Computed properties of Eu2CdAsSb (Cmc21)

This crystal was derived from Sr2CdAsSb (Cmc21; itself a constructed crystal) by replacing Sr by Eu.

We optimised the atoms and lattice with plane-wave PBEsol in VASP, keeping the symmetry. For comparison we relaxed it with the machine-learned potential PET-OMat-S.

Computing times, on virtual CPUs of a shared Intel Xeon server
Method | k-points | One run
PBEsol (VASP) | 7×7×4 | 31 min on 16 CPUs
HSE06 (VASP) | 4×4×2 | 2.4 h on 16 CPUs
PET-OMat-S | n/a | under 1 s on 1 CPU
One run is the wall time to compute the 10-atom cell from scratch, at fixed geometry with those k-points, plus any analysis of its bands, orbitals and charges, which differs between methods.

PBEsol: Without U the 4f levels lie too near the Fermi level. The density of states is a broadened average over interpolated bands, and can be 20% or more from the value at the Fermi level itself. The spins were started parallel, and another order may lie lower.

The crystal is orthorhombic (Cmc21). Its primitive cell in extended XYZ format, in Å:
10
Lattice="2.2418 -8.1868 0 2.2418 8.1868 0 0 0 7.5737" pbc="T T T"
As 2.242 -5.306 1.993
As 2.242 5.306 5.78
Eu 2.242 -7.637 3.751
Eu 2.242 7.637 7.538
Eu 2.242 -4.657 6.65
Eu 2.242 4.657 2.863
Cd 2.242 -1.581 5.041
Cd 2.242 1.581 1.254
Sb 2.242 -1.248 2.141
Sb 2.242 1.248 5.928

At 0 K, PET-OMat-S finds no imaginary vibration in a supercell of 80 atoms.

Formation energy (eV/atom): PBEsol gives −0.930, PET-OMat-S gives −0.910
Spin moment per atom (μB): PBEsol gives 2.80
Volume per atom (Å³): PBEsol gives 27.80, PET-OMat-S gives 30.06
Bulk modulus (GPa): PET-OMat-S gives 38
Density of states at E_F (states/eV per atom): PBEsol gives 1.55

It has no band gap in PBEsol, and the states at the Fermi level are mainly Eu f. With 9×9×5 k-points in place of 7×7×4, PBEsol gives a density of states at E_F of 1.81 states/eV per atom.